Relaxed point defects in Tl3As2Ga3TeO14 (P321)

Each is one defect in a periodic cell, named by the atoms that it adds and removes. Nearby atoms may have rearranged, and its site needn't be the most stable one. Unless it was free, the lattice is the bulk crystal's, which may come from another functional.

Zn in place of one Ga atom (As6Ga8O42Te3Tl9Zn, charge -1), loosely relaxed in r2SCAN:
69
Lattice="8.7122 0 -5.1632 -4.3561 7.545 -5.1632 4.3561 7.545 5.1632" pbc="T T T"
Ga 5.443 9.45 -7.773
Ga 5.426 5.66 -7.738
Ga 2.193 7.543 -7.742
O 3.044 6.739 -6.327
O 5.731 6.808 -6.332
O 4.342 9.11 -6.347
Te 8.713 0.003 -5.161
Tl 6.83 3.263 -5.156
Tl 8.158 7.54 -5.236
Te 4.373 7.569 -5.175
Tl 6.839 11.833 -5.153
Tl 2.466 4.34 -5.123
Tl -0.557 7.556 -5.093
Tl 2.474 10.742 -5.147
O 4.342 2.497 -4.261
O -0.024 10.13 -4.24
O 8.719 10.057 -4.246
O 4.394 5.984 -4.063
O 3.084 8.389 -4.075
O 7.372 0.799 -4.022
O -2.995 8.317 -4.035
O 5.765 8.321 -4.047
O 8.68 13.542 -4.018
O 0.393 3.453 -3.271
O 9.14 3.534 -3.274
O -1.583 5.334 -3.273
O 1.041 6.093 -3.288
O 7.176 5.407 -3.24
O 9.794 6.182 -3.241
O 4.813 11.063 -3.226
O 2.832 12.936 -3.236
O 5.443 13.715 -3.24
As 4.348 2.507 -2.609
As -0.033 4.984 -2.605
As 8.706 5.035 -2.568
Ga 5.428 5.673 -2.575
Zn 2.193 7.535 -2.59
Ga 5.433 9.4 -2.589
As -0.01 10.103 -2.582
As 8.705 10.057 -2.592
As 4.362 12.573 -2.552
Ga 1.1 13.219 -2.565
O 5.43 1.361 -1.924
O 2.817 2.147 -1.925
O 4.805 4.015 -1.933
O 9.797 8.917 -1.915
O 1.048 8.982 -1.896
O 7.176 9.686 -1.917
O -1.565 9.757 -1.923
O 0.403 11.624 -1.886
O 9.137 11.57 -1.908
O -0.025 1.554 -1.138
O 3.07 6.698 -1.088
O 5.753 6.766 -1.13
O 11.724 6.751 -1.13
O 4.393 9.095 -1.104
O 1.368 14.34 -1.126
O -0.063 4.976 -0.946
O 8.725 5.017 -0.915
O 4.355 12.593 -0.9
Tl 2.469 4.34 -0.038
Te 4.366 7.512 0.007
Tl 8.105 7.532 -0.002
Tl 2.475 10.726 -0.048
O 4.35 5.97 1.169
O 3.051 8.343 1.172
O 5.737 8.257 1.164
Ga 2.191 7.547 2.586
Ga 5.433 9.404 2.574

Zn in place of one Ga atom (As6Ga8O42Te3Tl9Zn, charge +1), loosely relaxed in r2SCAN:
69
Lattice="8.7122 0 -5.1632 -4.3561 7.545 -5.1632 4.3561 7.545 5.1632" pbc="T T T"
Te 4.352 7.536 -10.305
Ga 5.399 9.452 -7.792
Ga 5.467 5.601 -7.711
Ga 2.145 7.586 -7.682
O 7.078 9.785 -7.032
O 5.716 6.834 -6.373
O 4.301 9.151 -6.359
O 3.005 6.795 -6.259
Tl 8.144 7.597 -5.394
Tl 6.787 3.199 -5.2
Tl 2.507 4.325 -5.213
Te 4.401 7.596 -5.184
Tl 2.516 10.758 -5.092
Tl -0.553 7.543 -4.977
Tl 6.819 11.846 -5.048
O 8.721 9.912 -4.272
O 4.32 2.499 -4.163
O 4.418 6.006 -4.072
O -2.998 8.336 -4.054
O 5.836 8.343 -4.11
O 8.816 13.496 -4.055
O 7.367 0.769 -3.98
O 3.212 8.457 -3.99
O 9.367 3.582 -3.44
O 0.464 3.343 -3.334
O 7.227 5.357 -3.307
O 1.149 6.017 -3.276
O 9.891 6.16 -3.34
O 2.804 12.926 -3.247
O 5.404 13.747 -3.176
O 4.775 11.085 -3.14
O -1.434 5.191 -2.901
As 8.781 5.013 -2.667
As -0.209 10.275 -2.671
As 0.197 4.838 -2.558
Ga 5.487 5.656 -2.623
Zn 2.208 7.541 -2.631
Ga 5.393 9.375 -2.63
As 8.668 9.986 -2.617
As 4.295 2.554 -2.509
As 4.317 12.607 -2.494
O 0.924 9.078 -2.39
O 9.094 11.519 -1.961
O 4.725 4.093 -1.857
O 9.78 8.888 -1.892
O 7.143 9.628 -1.931
O 0.334 11.693 -1.896
O 5.353 1.383 -1.824
O 2.737 2.337 -1.795
O 1.375 14.432 -1.182
O -0.106 1.533 -1.14
O 5.707 6.74 -1.145
O 11.724 6.717 -1.111
O 4.318 9.017 -1.143
O 8.765 4.923 -1.016
O 2.958 6.621 -1.018
O 0.561 4.676 -0.883
O 4.248 12.679 -0.841
Tl 2.576 4.608 -0.005
Te 4.362 7.49 0.011
Tl 8.129 7.497 -0.008
Tl 2.454 10.749 -0.034
O 3.776 3.013 0.833
O 4.279 5.899 1.135
O 5.738 8.125 1.219
O 3.071 8.333 1.172
Ga 5.45 5.718 2.589
Ga 2.209 7.56 2.612
Ga 5.442 9.306 2.626

Zn in place of one Ga atom (As6Ga8O42Te3Tl9Zn, atomic moments summing to 0.9 μB), loosely relaxed in r2SCAN:
69
Lattice="8.7122 0 -5.1632 -4.3561 7.545 -5.1632 4.3561 7.545 5.1632" pbc="T T T"
Te 4.358 7.543 -10.313
Ga 5.425 9.454 -7.779
Ga 5.432 5.629 -7.717
Ga 2.167 7.561 -7.717
O 3.037 6.764 -6.308
O 5.73 6.806 -6.337
O 4.341 9.128 -6.34
Tl 8.169 7.559 -5.322
Tl 6.808 3.232 -5.188
Tl 2.487 4.327 -5.172
Te 4.389 7.574 -5.174
Tl 2.491 10.742 -5.106
Tl 6.834 11.835 -5.102
Tl -0.555 7.538 -5.012
O 8.716 9.972 -4.256
O -0.236 10.374 -4.29
O 4.33 2.473 -4.22
O 4.399 5.982 -4.068
O 5.803 8.314 -4.067
O 7.37 0.792 -4.001
O -2.996 8.32 -4.033
O 3.139 8.407 -4.034
O 8.734 13.523 -4.028
O 9.258 3.561 -3.365
O 0.417 3.392 -3.321
O 7.203 5.382 -3.287
O 1.091 6.042 -3.267
O 9.825 6.186 -3.264
O 4.809 11.063 -3.174
O 2.82 12.909 -3.243
O 5.428 13.726 -3.221
O -1.526 5.265 -3.114
As 4.324 2.521 -2.568
As 0.062 4.898 -2.583
As 8.736 5.023 -2.614
Ga 5.464 5.664 -2.606
Zn 2.197 7.526 -2.607
Ga 5.421 9.372 -2.599
As 8.69 10.016 -2.601
As -0.081 10.194 -2.618
As 4.348 12.583 -2.531
O 1.017 9.033 -2.099
O 5.374 1.351 -1.873
O 2.77 2.274 -1.862
O 4.801 4.035 -1.909
O 9.807 8.914 -1.898
O 7.169 9.636 -1.919
O -1.588 9.774 -1.914
O 9.102 11.542 -1.931
O 0.376 11.665 -1.868
O -0.055 1.548 -1.132
O 3.019 6.674 -1.054
O 5.731 6.736 -1.131
O 11.733 6.734 -1.119
O 4.388 9.063 -1.098
O 1.383 14.379 -1.14
O 8.715 4.94 -0.962
O 0.227 4.788 -0.908
O 4.312 12.657 -0.877
Tl 2.536 4.459 -0.052
Te 4.367 7.497 0.015
Tl 8.116 7.502 -0.018
Tl 2.47 10.726 -0.049
O 4.313 5.934 1.16
O 5.747 8.173 1.208
O 3.063 8.337 1.176
Ga 5.457 5.702 2.595
Ga 2.206 7.555 2.604
Ga 5.431 9.358 2.591
